Relaxed point defects in Zr3TiN4 (R-3m)

Each is one defect in a periodic cell, named by the atoms that it adds and removes. Nearby atoms may have rearranged, and its site needn't be the most stable one. Unless it was free, the lattice is the bulk crystal's, which may come from another functional.

One interstitial F atom (FN36Ti9Zr27), relaxed in PBEsol with the lattice free:
73
Lattice="-4.7772 -8.2641 -0.0014 -9.5544 0 0 4.7772 -0.92 -10.3307" pbc="T T T"
Zr -9.461 -9.123 -10.284
Zr -3.275 -9.123 -10.284
Zr -4.772 -6.422 -10.321
Zr -1.591 -6.426 -10.318
Zr 1.59 -6.422 -10.321
Zr -6.368 -3.783 -10.271
Zr -3.175 -3.671 -10.312
Zr -0.006 -3.671 -10.312
Zr -1.591 -0.921 -10.326
N -3.186 -7.353 -8.976
N 0.004 -7.353 -8.976
N -6.368 -7.344 -8.977
N -4.781 -4.585 -8.976
N -1.591 -4.587 -8.982
N 1.599 -4.585 -8.976
N -3.187 -1.828 -8.975
N 0.005 -1.828 -8.975
N 3.186 -1.833 -8.766
Zr -3.19 -5.512 -7.656
Zr 0.008 -5.512 -7.656
Zr -7.958 -8.258 -7.644
Zr -4.778 -8.258 -7.644
Zr -1.591 -8.246 -7.629
Zr -6.368 -5.501 -7.634
Zr -4.767 -2.759 -7.623
Zr 1.585 -2.759 -7.623
Zr -1.591 -2.74 -7.646
N -7.964 -6.424 -6.327
N -4.773 -6.424 -6.327
N -1.591 -6.414 -6.327
N -6.368 -3.666 -6.318
N -3.175 -3.677 -6.328
N -0.007 -3.677 -6.328
N -4.777 -0.913 -6.33
N -1.591 -0.911 -6.33
N 1.595 -0.913 -6.33
Ti -9.56 -7.33 -5.153
Ti -6.368 -7.334 -5.189
Ti -3.177 -7.33 -5.153
Ti -7.957 -4.587 -5.166
Ti -4.779 -4.587 -5.166
Ti -1.591 -4.596 -5.168
Ti -6.368 -1.848 -5.174
Ti -3.178 -1.831 -5.151
Ti -0.004 -1.831 -5.151
N -7.959 -8.259 -3.996
N -4.778 -8.259 -3.996
N -11.145 -8.247 -4
N -9.558 -5.505 -3.998
N -6.368 -5.496 -3.996
N -3.178 -5.505 -3.998
N -7.962 -2.75 -3.993
N -4.774 -2.75 -3.993
N -1.591 -2.742 -3.993
Zr -1.591 -0.899 -2.778
Zr -11.145 -6.417 -2.656
Zr -7.969 -6.411 -2.697
Zr -4.768 -6.411 -2.697
Zr -9.552 -3.674 -2.692
Zr -6.368 -3.662 -2.667
Zr -3.184 -3.674 -2.692
Zr -7.942 -0.91 -2.693
Zr -4.795 -0.91 -2.693
N -6.368 -7.122 -1.427
N -9.349 -1.942 -1.421
N -3.388 -1.942 -1.421
N -12.744 -7.343 -1.337
N -9.547 -7.343 -1.337
N -11.145 -4.573 -1.334
N -7.959 -4.583 -1.34
N -4.778 -4.583 -1.34
N -6.368 -1.834 -1.333
F -1.591 -0.925 -0.671
